Relaxed surfaces of Ag2HgSnSeS3 (Cm)

Miller indices refer to the conventional cell with roughly a = 8.4 Å, b = 8.3 Å, c = 7.3 Å, beta = 124.5°. A slab's termination, or an adsorbate's site, needn't be the most stable one. Unless it was free, the lattice is the bulk crystal's, which may come from another functional.

A (110) slab (12 Ag, 6 Hg, 18 S, 6 Se and 6 Sn atoms), relaxed in r2SCAN+rVV10 with the first 22 atoms held:
48
Lattice="7.23 0 0 2.6467 10.609 0 0 0 30.0444" pbc="T T F"
S 2.258 1.062 11.586
S 7.196 6.367 11.586
Hg 4.662 0.607 12.415
Hg 2.37 5.912 12.415
Se 5.978 2.795 13.041
Se 3.686 8.099 13.041
Ag 1.225 1.974 13.674
Ag 6.163 7.279 13.674
S 2.336 4.16 14.314
S 7.275 9.464 14.314
Sn 4.633 3.752 14.984
Sn 2.341 9.056 14.984
S 0.83 0.473 15.636
S 5.768 5.778 15.636
Ag 3.268 0.071 16.026
Ag 8.207 5.376 16.026
S 4.497 2.148 16.8
S 2.206 7.453 16.8
Hg 6.902 1.693 17.63
Hg 4.61 6.998 17.63
Se 0.987 3.881 18.256
Se 5.926 9.185 18.256
Se 8.474 7.406 7.504
Se 3.682 1.926 7.755
Hg 5.514 10.279 8.245
S 7.468 3.254 8.825
Ag 2.913 6.243 8.905
S 4.984 8.141 9.093
Ag 5.936 1.399 9.165
Sn 7.408 7.858 9.677
Sn 2.335 2.76 9.822
S 3.684 4.657 10.523
S 8.444 9.941 10.492
Ag 6.193 4.151 10.73
Ag 3.695 9.563 10.776
Ag 3.437 2.939 18.962
Ag 8.385 8.254 18.969
S 4.609 5.211 19.481
S 9.428 10.535 19.51
Sn 4.548 10.378 20.104
Sn 6.859 4.545 20.292
Ag 5.42 1.555 20.869
S 8.218 6.592 20.918
Ag 3.526 6.895 20.87
S 2.98 1.64 21.035
Hg 6.379 7.836 21.653
S 4.335 8.883 22.113
S 6.657 3.252 22.181

A (001) slab (6 Ag, 3 Hg, 9 S, 3 Se and 3 Sn atoms), relaxed in r2SCAN+rVV10 with the first 14 atoms held:
24
Lattice="5.7784 0 0 -0.1087 5.7774 0 0 0 32.3724" pbc="T T F"
S 2.799 2.924 11.482
Se -0.023 5.693 11.704
Ag 1.463 1.677 13.191
Ag 4.02 4.283 13.191
S 2.882 0.138 14.619
S 5.586 2.893 14.619
Sn 4.3 1.451 16.087
Hg 1.402 4.295 16.092
S 5.71 0.067 17.473
Se 2.888 2.836 17.695
Ag 1.153 1.426 19.182
Ag 4.265 4.598 19.182
S 2.718 0.036 20.61
S 5.684 3.059 20.61
Ag 1.434 1.45 8.346
S 5.637 3.173 8.584
S 2.897 5.501 8.569
Hg 4.392 1.389 10.035
Sn 1.397 4.324 10.089
Hg 4.282 1.488 22.133
Sn 1.326 4.375 22.073
S 2.91 3.264 23.539
Se 5.447 5.492 23.704
Ag 1.391 1.526 23.871

A (11-1) slab (12 Ag, 6 Hg, 18 S, 6 Se and 6 Sn atoms), relaxed in r2SCAN+rVV10 with the first 22 atoms held:
48
Lattice="7.23 0 0 -2.7506 10.6533 0 0 0 29.9793" pbc="T T F"
S 3.529 1.67 11.605
S -1.462 6.997 11.605
Hg 2.37 3.871 12.393
Hg 4.61 9.197 12.393
S -0.034 3.152 13.008
S 2.206 8.478 13.008
Ag 3.923 0.055 13.475
Ag -1.067 5.382 13.475
Se 3.686 4.93 14.407
Se -1.304 10.256 14.407
Sn 0.101 1.7 14.948
Sn 2.341 7.027 14.948
S 5.035 1.127 15.484
S 0.045 6.454 15.484
Ag 3.675 3.051 16.326
Ag -1.315 8.378 16.326
S 1.237 2.752 16.798
S 3.477 8.078 16.798
Hg 0.079 4.952 17.586
Hg 2.318 10.279 17.586
S 4.904 4.233 18.201
S -0.086 9.56 18.201
S 2.089 2.184 7.733
S 4.367 7.178 7.769
Hg -0.782 8.201 8.217
Se 5.647 3.794 8.795
Ag 3.761 9.207 8.969
Se 1.109 9.532 9.015
Ag 0.945 3.922 9.071
Sn 2.32 0.941 9.653
Sn 4.554 5.757 9.844
S 2.21 5.55 10.444
S 0.087 0.238 10.47
Ag 5.917 2.382 10.941
Ag 0.879 7.697 10.945
Ag 1.979 1.322 18.699
Ag 3.928 6.509 18.74
Se 6.569 0.723 19.457
Se 1.367 6.055 19.567
Sn 4.998 2.653 20.064
Sn 0.129 8.255 20.238
S 4.924 7.874 20.703
Ag 1.255 3.768 20.83
S 2.893 1.986 20.921
Ag 2.823 9.766 21.086
Hg 5.475 5.746 21.514
S 6.209 3.581 22.01
S 1.049 8.798 22.309

A (11-1) slab (16 Ag, 8 Hg, 24 S, 8 Se and 8 Sn atoms), relaxed in r2SCAN+rVV10 with the first 22 atoms held:
64
Lattice="7.23 0 0 -2.7506 10.6533 0 0 0 35.1724" pbc="T T F"
Se 3.686 4.93 14.407
Se -1.304 10.256 14.407
Sn 0.101 1.7 14.948
Sn 2.341 7.027 14.948
S 5.035 1.127 15.484
S 0.045 6.454 15.484
Ag 3.675 3.051 16.326
Ag -1.315 8.378 16.326
S 1.237 2.752 16.798
S 3.477 8.078 16.798
Hg 0.079 4.952 17.586
Hg 2.318 10.279 17.586
S 4.904 4.233 18.201
S -0.086 9.56 18.201
Ag 1.632 1.137 18.668
Ag 3.871 6.463 18.668
Se 6.385 0.684 19.6
Se 1.394 6.011 19.6
Sn 5.04 2.782 20.141
Sn 0.049 8.108 20.141
S 2.743 2.209 20.677
S 4.983 7.535 20.677
S 2.116 2.153 7.78
S 4.391 7.23 7.759
Hg -0.749 8.234 8.242
Se 5.663 3.758 8.685
Se 1.169 9.558 9.017
Ag 0.948 3.904 9.084
Ag 3.821 9.229 9.054
Sn 2.401 0.956 9.725
Sn 4.539 5.697 9.747
S 2.233 5.507 10.464
S 0.206 0.208 10.585
Ag 6.081 2.389 10.832
Ag 0.982 7.686 10.903
S -1.405 6.935 11.453
S 3.68 1.763 11.622
Hg 2.343 3.794 12.447
Hg 4.645 9.02 12.455
S -0.067 3.178 13.025
S 2.195 8.501 13.02
Ag -1.098 5.445 13.444
Ag 3.892 0.088 13.451
Ag 1.414 4.159 21.551
Ag 3.698 9.511 21.563
S 6.178 3.835 21.996
S 1.248 9.082 22.005
Hg 2.794 0.586 22.676
Hg 4.962 6 22.729
S 0.396 0.081 23.436
S 2.564 5.336 23.492
Ag -0.37 2.494 23.985
Ag 1.569 7.604 24.052
Se 4.243 1.776 24.595
Se -0.988 7.128 24.726
Sn 2.703 3.691 25.294
Sn -2.154 9.353 25.431
S 2.654 8.957 25.946
Ag -1.024 4.854 26.019
S 0.603 3.066 26.196
Ag 3.327 0.156 26.261
Hg 3.214 6.809 26.72
S 3.939 4.638 27.216
S -1.203 9.86 27.497

A (010) slab (6 Ag, 3 Hg, 9 S, 3 Se and 3 Sn atoms), relaxed in r2SCAN+rVV10:
24
Lattice="7.2474 0 0 -2.6055 6.8182 0 0 0 26.3546" pbc="T T F"
S 4.813 4.241 7.008
Ag 2.694 4.117 7.969
Se 6.15 0.865 8.723
Sn 5.846 3.458 8.951
S 0.768 4.509 9.249
Hg 3.933 0.354 9.733
Ag 2.248 3.297 10.883
S 4.66 4.057 11.032
Ag 4.261 6.579 11.039
S 2.106 0.754 11.296
S 5.75 0.679 13.177
Hg 5.859 3.342 13.177
Se 1.119 4.219 13.177
Sn 0.829 6.741 13.177
S 2.106 0.754 15.059
S 4.66 4.057 15.323
Ag 4.261 6.579 15.315
Ag 2.248 3.297 15.472
Hg 3.933 0.354 16.621
S 0.768 4.509 17.105
Sn 5.846 3.458 17.404
Se 6.15 0.865 17.631
Ag 2.694 4.117 18.385
S 4.813 4.241 19.346

A (010) slab (10 Ag, 5 Hg, 15 S, 5 Se and 5 Sn atoms), relaxed in r2SCAN+rVV10:
40
Lattice="7.2474 0 0 -2.6055 6.8182 0 0 0 34.4492" pbc="T T F"
S 4.82 4.374 7.009
Ag 2.704 4.223 7.984
Se 6.106 0.938 8.655
Sn 5.865 3.534 8.921
S 0.781 4.565 9.286
Hg 3.941 0.468 9.787
Ag 2.248 3.299 10.882
Ag 4.326 6.638 10.914
S 4.65 4.126 10.996
S 2.139 0.783 11.379
S 5.789 0.788 13.032
Hg 5.91 3.431 13.093
Se 1.164 4.268 13.197
Sn 0.908 6.796 13.265
Ag 4.502 6.67 14.942
S 2.254 0.749 15.166
S 4.672 4.163 15.27
Ag 2.33 3.247 15.379
Se 6.086 0.844 17.225
Sn 5.889 3.397 17.225
S 0.919 4.206 17.225
Hg 1.002 6.784 17.225
Ag 2.33 3.247 19.071
S 4.672 4.163 19.18
S 2.254 0.749 19.283
Ag 4.502 6.67 19.507
Sn 0.908 6.796 21.184
Se 1.164 4.268 21.252
S 5.789 0.788 21.418
Hg 5.91 3.431 21.357
S 2.139 0.783 23.071
S 4.65 4.126 23.453
Ag 4.326 6.638 23.535
Ag 2.248 3.299 23.567
Hg 3.941 0.468 24.663
S 0.781 4.565 25.163
Sn 5.865 3.534 25.529
Se 6.106 0.938 25.794
Ag 2.704 4.223 26.465
S 4.82 4.374 27.441

A (130) slab (10 Ag, 5 Hg, 15 S, 5 Se and 5 Sn atoms), relaxed in r2SCAN+rVV10 with the first 14 atoms held:
40
Lattice="7.2474 0 0 -0.2845 10.999 0 0 0 26.5059" pbc="T T F"
Se 1.192 4.071 11.283
Ag 6.921 10.258 11.342
S 2.316 0.08 11.779
Sn 0.976 6.433 12.218
S 3.233 7.226 12.532
Ag 2.279 2.283 12.965
S 4.637 3.181 13.208
Hg 3.337 9.65 13.491
Se 5.834 10.411 13.792
Ag 4.6 5.599 13.851
S 6.958 6.42 14.288
Sn 5.903 1.774 14.727
S 0.912 2.567 15.04
Ag 6.921 8.623 15.474
S 0.977 5.576 7.319
Sn 6.409 3.945 7.601
S 2.477 1.528 7.972
Se 3.557 8.892 8.469
Ag 2.291 3.932 8.743
Ag 0.254 1.376 8.771
Hg 1.407 7.509 8.793
S 4.685 4.871 9.208
Sn 3.491 0.132 9.644
S 5.699 0.971 10.251
Ag 4.445 7.185 10.288
S 6.964 7.83 10.684
Hg 5.837 3.606 11.026
S 1.938 9.73 15.554
Hg 0.572 4.901 16.245
Se 3.19 5.917 16.228
Ag 2.369 1.089 16.535
S 4.813 1.905 16.901
Sn 3.116 8.307 17.098
Ag 5.073 4.999 17.563
S 5.377 8.979 17.553
Hg 6.588 0.494 17.88
Ag 6.889 7.203 18.322
S -0.036 4.806 18.61
Se 1.557 0.02 19.029
S 1.614 8.804 19.059

A (20-1) slab (6 Ag, 3 Hg, 9 S, 3 Se and 3 Sn atoms), relaxed in r2SCAN+rVV10 with the first 12 atoms held:
24
Lattice="7.23 0 0 -2.6986 6.7075 0 0 0 26.8392" pbc="T T F"
Ag 1.225 1.854 11.324
Ag 3.268 4.879 11.324
S 0.83 4.324 11.391
Se 5.978 0.846 11.564
S 2.336 0.977 13.426
S 4.497 4.175 13.426
Sn 4.633 1.755 13.53
Hg -0.328 5.106 13.594
Ag 0.977 1.543 15.448
Ag 3.465 5.225 15.448
S 5.768 0.987 15.515
Se 0.987 4.217 15.688
Se 0.659 4.255 7.147
Ag 2.841 4.415 8.193
S 1.95 0.696 9.159
Sn -0.297 4.972 9.296
S 4.721 3.956 9.51
Hg 4.092 1.428 9.938
Hg 4 1.803 17.167
S 4.669 4.227 17.473
S 1.917 0.745 17.738
Sn -0.248 5.057 17.785
Ag 2.806 4.501 18.885
S 0.672 4.414 19.828

A (10-1) slab (8 Ag, 4 Hg, 12 S, 4 Se and 4 Sn atoms), relaxed in r2SCAN+rVV10 with the first 12 atoms held:
32
Lattice="7.2991 0 0 0 8.0946 0 0 0 27.8823" pbc="T T F"
Ag 4.998 2.222 11.438
Ag 4.998 5.873 11.438
Sn 1.185 0 11.5
Hg 1.152 4.047 11.555
S 1.194 0 13.912
S 4.976 2.117 13.97
S 4.976 5.977 13.97
Se 1.279 4.047 14.18
Ag 2.642 1.825 14.823
Ag 2.642 6.269 14.823
Hg 6.095 0 14.94
Sn 6.128 4.047 14.885
Se 6.013 4.047 7.001
S 2.586 2.147 7.081
S 2.586 5.948 7.081
Sn 3.757 4.047 8.094
Hg 3.053 0 8.207
Ag 0.409 2.552 8.197
Ag 0.409 5.543 8.197
S 3.563 4.047 10.52
S 0.019 1.925 10.582
S 0.019 6.17 10.582
Se 3.624 0 10.792
S 6.115 4.047 17.306
S 2.687 1.784 17.388
S 2.687 6.311 17.388
Se 6.165 0 17.579
Hg 3.454 4.047 17.65
Ag 0.316 2.132 17.652
Ag 0.316 5.962 17.652
Sn 3.863 0 18.749
S 3.677 0 20.963

A (31-1) slab (20 Ag, 10 Hg, 30 S, 10 Se and 10 Sn atoms), relaxed in r2SCAN+rVV10 with the first 28 atoms held:
80
Lattice="10.865 0 0 -0.5416 14.4498 0 0 0 27.1388" pbc="T T F"
Ag 4.643 3.679 11.442
Ag 4.372 10.904 11.442
S 9.013 4.776 11.904
S 8.742 12 11.904
Sn 8.42 2.455 12.296
Sn 8.149 9.68 12.296
Se 2.262 3.579 12.68
Se 1.992 10.804 12.68
Ag 1.332 1.066 12.841
Ag 1.061 8.29 12.841
S 6.137 2.505 13.119
S 5.867 9.73 13.119
Hg 5.431 0.073 13.627
Hg 5.16 7.298 13.627
S 9.925 1.375 13.841
S 9.654 8.6 13.841
Ag 9.207 6.143 13.99
Ag 8.936 13.368 13.99
S 2.983 0.015 14.452
S 2.712 7.24 14.452
Sn 2.118 4.92 14.843
Sn 1.847 12.145 14.843
Se 6.826 6.044 15.227
Se 6.555 13.268 15.227
Ag 5.896 3.53 15.388
Ag 5.625 10.755 15.388
S -0.164 4.97 15.666
S -0.435 12.195 15.666
Se 3.408 13.197 7.488
Se 4.369 5.717 7.717
S 7.188 12.212 7.81
S 6.536 5.16 7.9
Sn 9.554 13.035 8.024
S 0.279 3.9 8.425
Ag 2.702 3.805 8.473
S -0.028 10.947 8.571
Ag 2.519 11.065 8.661
Hg 7.12 10.103 8.909
Hg 6.785 2.945 9.063
S 4.383 9.53 9.261
Ag 0.642 1.705 9.354
S 4.354 2.222 9.414
Sn 3.361 14.287 9.661
Sn 3.837 7.252 9.827
Ag 0.149 8.845 9.837
Se 8.59 1.332 10.001
Ag 7.413 5.617 10.22
Se 8.339 8.265 10.167
Ag 7.213 13.225 10.16
S 1.557 7.073 10.613
S 1.074 14.363 10.638
Hg 0.627 4.426 10.788
Hg 0.348 11.865 10.965
S 4.927 13.357 11.295
S 5.218 6.1 11.419
Hg 10.116 2.436 16.135
Hg 10.094 9.618 16.149
S 3.358 10.989 16.301
S 3.584 3.81 16.411
Ag 2.571 8.57 16.622
Ag 3.183 1.279 16.65
S 7.418 9.526 16.753
S 7.517 2.248 16.914
Sn 6.633 7.332 17.417
Sn 6.314 14.397 17.508
Se 0.751 1.234 17.881
Ag 10.277 5.808 18.013
Ag 10.014 13.142 18.001
Ag 7.58 11.36 18.202
Ag 7.847 4.111 18.328
Hg 3.141 5.573 18.282
S 4.416 7.655 18.334
Se 0.561 9.25 18.333
S 4.594 0.136 18.443
Hg 2.718 12.541 18.36
S 8.099 6.36 19.076
S 0.772 11.308 19.188
S 7.771 13.497 19.182
Sn 10.565 2.995 19.552
S 1.181 4.98 19.628

A (31-1) slab (28 Ag, 14 Hg, 42 S, 14 Se and 14 Sn atoms), relaxed in r2SCAN+rVV10 with the first 28 atoms held:
112
Lattice="10.865 0 0 -0.5416 14.4498 0 0 0 32.2343" pbc="T T F"
Ag 9.207 6.143 13.99
Ag 8.936 13.368 13.99
S 2.983 0.015 14.452
S 2.712 7.24 14.452
Sn 2.118 4.92 14.843
Sn 1.847 12.145 14.843
Se 6.826 6.044 15.227
Se 6.555 13.268 15.227
Ag 5.896 3.53 15.388
Ag 5.625 10.755 15.388
S -0.164 4.97 15.666
S -0.435 12.195 15.666
Hg 9.994 2.537 16.175
Hg 9.723 9.762 16.175
S 3.624 3.84 16.388
S 3.353 11.065 16.388
Ag 3.176 1.383 16.537
Ag 2.905 8.608 16.537
S 7.546 2.479 16.999
S 7.275 9.704 16.999
Sn 6.953 0.159 17.391
Sn 6.682 7.384 17.391
Se 0.795 1.283 17.775
Se 0.524 8.508 17.775
Ag 10.459 5.994 17.936
Ag 10.188 13.219 17.936
S 4.67 0.209 18.214
S 4.4 7.434 18.214
Se 3.442 13.22 7.434
Se 4.39 5.599 7.737
S 7.288 12.178 7.801
S 6.565 5.109 7.971
Sn 9.67 12.999 8.035
S 0.315 3.77 8.37
Ag 2.732 3.647 8.494
S 0.072 10.91 8.625
Ag 2.622 11.058 8.599
Hg 7.261 10.101 8.929
Hg 6.839 2.896 9.087
S 4.424 9.402 9.082
Ag 0.65 1.594 9.356
S 4.409 2.184 9.535
Sn 3.369 14.259 9.631
Sn 3.846 7.172 9.799
Ag -0.023 8.759 9.857
Se 8.624 1.311 10.066
Ag 7.25 13.229 10.128
Se 8.252 8.234 10.283
Ag 7.324 5.55 10.351
S 1.517 6.996 10.442
S 1.105 14.262 10.64
Hg 0.617 4.365 10.72
Ag 4.365 10.784 11.14
Hg 0.404 11.732 11.054
S 4.94 13.242 11.227
S 5.156 6.125 11.515
Ag 4.631 3.676 11.565
S 9.072 4.752 11.909
S 8.769 11.993 11.881
Sn 8.42 2.455 12.362
Sn 8.159 9.698 12.408
Ag 1.111 8.15 12.634
Se 2.213 3.587 12.684
Se 2.11 10.715 12.724
Ag 1.364 1.057 12.772
S 5.838 9.812 13.087
S 6.146 2.414 13.172
Hg 4.854 14.37 13.504
S 9.967 1.365 13.842
Hg 5.174 7.437 13.754
S 9.759 8.602 13.835
Hg 3.657 5.029 18.702
Hg 3.336 12.269 18.709
S 8.157 6.172 18.873
S 7.908 13.423 18.923
Ag 7.582 3.723 19.186
Ag 7.161 11.02 19.162
S 1.243 5.02 19.613
S 0.901 12.201 19.686
Sn 0.674 2.678 19.882
Sn 0.32 9.849 19.924
Se 5.207 3.652 20.321
Se 4.825 10.79 20.325
Ag 4.554 1.075 20.621
Ag 3.973 8.213 20.65
S 9.271 2.658 20.716
S 8.87 9.863 20.716
Hg 9.036 0.05 21.138
Hg 8.51 7.31 21.09
S 2.187 1.507 21.356
S 1.7 8.752 21.575
Ag 0.785 13.598 21.796
S 5.77 14.258 21.848
Ag 1.432 6.229 21.855
S 5.813 7.04 21.931
Sn 4.807 12.142 22.494
Sn 5.066 4.806 22.597
Se 9.808 6.1 22.972
Ag 8.749 3.555 23.052
Ag 8.425 10.634 23.067
Ag 6.331 1.709 23.221
Ag 6.025 8.903 23.348
Hg 1.502 2.991 23.429
Se 9.632 14.198 23.446
Hg 1.271 10.576 23.462
S 2.629 12.589 23.454
S 2.839 5.035 23.592
S 6.512 3.829 24.234
S 6.238 11.126 24.154
S 10.398 1.81 24.272
Sn 8.726 7.854 24.62
S 10.179 9.87 24.725

A (31-2) slab (10 Ag, 5 Hg, 15 S, 5 Se and 5 Sn atoms), relaxed in r2SCAN+rVV10 with the first 16 atoms held:
40
Lattice="7.23 0 0 -0.4589 10.8899 0 0 0 27.8989" pbc="T T F"
Ag 1.225 3.246 11.411
Se 5.978 2.403 12.015
Hg 6.902 7.115 12.28
S 4.497 6.19 12.478
Ag 5.508 10.727 12.806
S 3.07 10.238 13.078
Sn 4.633 3.989 13.491
S 2.336 3.23 13.689
Ag 3.465 7.928 13.952
Se 0.987 7.085 14.555
Hg 2.37 0.907 14.82
S 6.737 10.872 15.018
Ag 0.977 4.519 15.346
S 5.768 4.031 15.619
Sn -0.358 8.671 16.031
S 4.576 7.912 16.229
S -0.278 6.934 7.196
Hg 1.626 7.86 8.171
Sn -0.02 4.608 8.398
S 4.667 4.705 8.615
Ag 5.901 7.769 9.299
Se 3.483 9.005 9.341
S 2.091 1.471 9.827
Hg 4.19 2.792 10.047
Ag 3.412 6.277 10.113
S 0.962 5.622 10.586
Sn 1.891 10.271 10.984
S 6.829 9.427 11.068
Ag 6.489 1.864 16.651
Se 3.91 0.848 16.999
S 2.538 4.635 17.316
Ag 2.789 9.21 17.379
Hg 4.872 5.726 17.545
Ag 1.189 6.425 18.18
S 0.575 8.719 18.281
Sn 2.66 2.519 18.548
S 0.538 1.455 18.784
Se 6.437 5.361 19.474
Ag 5.981 2.827 19.555
S 3.862 3.056 20.523

A (111) slab (8 Ag, 4 Hg, 12 S, 4 Se and 4 Sn atoms), relaxed in r2SCAN+rVV10 with the first 12 atoms held:
32
Lattice="5.7784 0 0 2.7587 10.5089 0 0 0 26.8806" pbc="T T F"
S 2.995 0.841 11.227
Ag 7.319 9.394 11.608
Se 5.584 7.388 12.026
Hg 7.07 5.276 12.512
S 5.699 3.105 12.798
Ag 1.339 1.026 13.094
S 2.762 9.536 13.787
Sn 4.172 7.61 14.137
S 2.886 5.588 14.521
Ag 4.452 3.632 14.902
Se 2.716 1.626 15.319
Hg 6.961 10.022 15.805
S 5.71 10.381 7.238
S 5.951 6.434 7.603
Sn 6.707 8.552 8.262
Se 5.472 2.527 8.611
Ag 6.896 4.66 9.031
Hg 1.482 0.738 9.079
Ag 4.505 6.767 9.613
S 2.887 8.789 9.577
S 3.016 4.88 10.545
Sn 4.294 2.842 10.84
S 5.683 7.785 16.038
Ag 1.703 5.939 16.757
S 5.831 3.84 16.972
Sn 1.325 1.804 17.466
Ag 3.931 7.642 17.708
S 2.935 10.167 17.762
Hg 3.972 4.509 18.437
Ag 4.196 0.769 18.859
Se 2.464 6.323 19.238
S 2.519 2.275 19.479

A (31-2) slab (10 Ag, 5 Hg, 15 S, 5 Se and 5 Sn atoms), relaxed in r2SCAN+rVV10 with the first 15 atoms held:
40
Lattice="7.23 0 0 -0.4589 10.8899 0 0 0 27.7016" pbc="T T F"
Se 3.279 8.611 11.818
Hg 4.662 2.433 12.083
S 2.258 1.508 12.28
Ag 3.268 6.045 12.609
S 0.83 5.556 12.881
Sn 1.934 10.197 13.293
S -0.362 9.437 13.492
Ag 1.225 3.246 13.754
Se 5.978 2.403 14.358
Hg 6.902 7.115 14.623
S 4.497 6.19 14.82
Ag 5.508 10.727 15.149
S 3.07 10.238 15.421
Sn 4.633 3.989 15.834
S 2.336 3.23 16.032
S 4.7 2.804 7.164
S 1.852 10.754 8.388
Sn 4.297 1.14 8.675
Se 0.819 4.014 8.921
Ag 3.352 3.887 8.965
S 6.661 7.565 9.55
Ag 1.124 1.623 9.907
Hg 1.501 8.805 9.946
S 5.894 0.766 10.424
Sn 6.993 5.422 10.695
S 4.646 4.742 10.989
Ag 5.832 9.256 11.179
Ag 3.659 7.965 16.41
Se 1.05 7.184 16.833
Ag 0.703 4.647 17.157
S 0.175 0.018 17.289
Hg 2.74 0.911 17.367
S 5.726 3.868 18.037
Sn -0.15 8.794 18.477
Ag 5.589 0.838 18.577
Hg 5.054 6.066 18.559
S 4.624 8.353 18.758
Se 3.519 1.526 19.726
Ag 2.204 10.156 20.167
S 0.828 8.279 20.528

A (11-2) slab (8 Ag, 4 Hg, 12 S, 4 Se and 4 Sn atoms), relaxed in r2SCAN+rVV10 with the first 12 atoms held:
32
Lattice="5.7784 0 0 -2.6937 10.5614 0 0 0 27.2836" pbc="T T F"
Hg 1.4 2.781 11.381
S 2.98 4.841 11.64
Ag 1.758 6.93 12.276
S 3.005 9.084 12.526
Sn 4.28 0.437 12.991
Se -0.086 2.49 13.529
Ag 4.315 4.784 13.754
S 0.193 6.595 14.241
Hg -1.402 8.585 14.659
S 2.871 0.083 14.917
Ag 1.65 2.172 15.553
S 2.896 4.326 15.803
S 3.22 5.659 7.652
S 3.192 9.656 7.929
Ag 1.531 4.155 8.25
Hg 1.8 7.885 8.717
Ag 4.561 0.5 9.338
S -0.215 2.999 9.323
Sn 4.386 5.12 9.664
Ag -1.623 9.458 10.221
Se -0.065 7.215 10.334
S 2.844 0.673 11.04
Sn 1.467 6.214 16.262
Se 2.795 8.352 16.752
Ag 1.156 10.463 17.259
S -0.125 1.783 17.388
Hg 4.336 4.185 18.012
Ag -0.853 8.094 18.189
S 0.3 5.917 18.341
Sn 1.797 1.542 18.752
S -0.028 10.025 19.426
Se 2.787 3.443 19.955
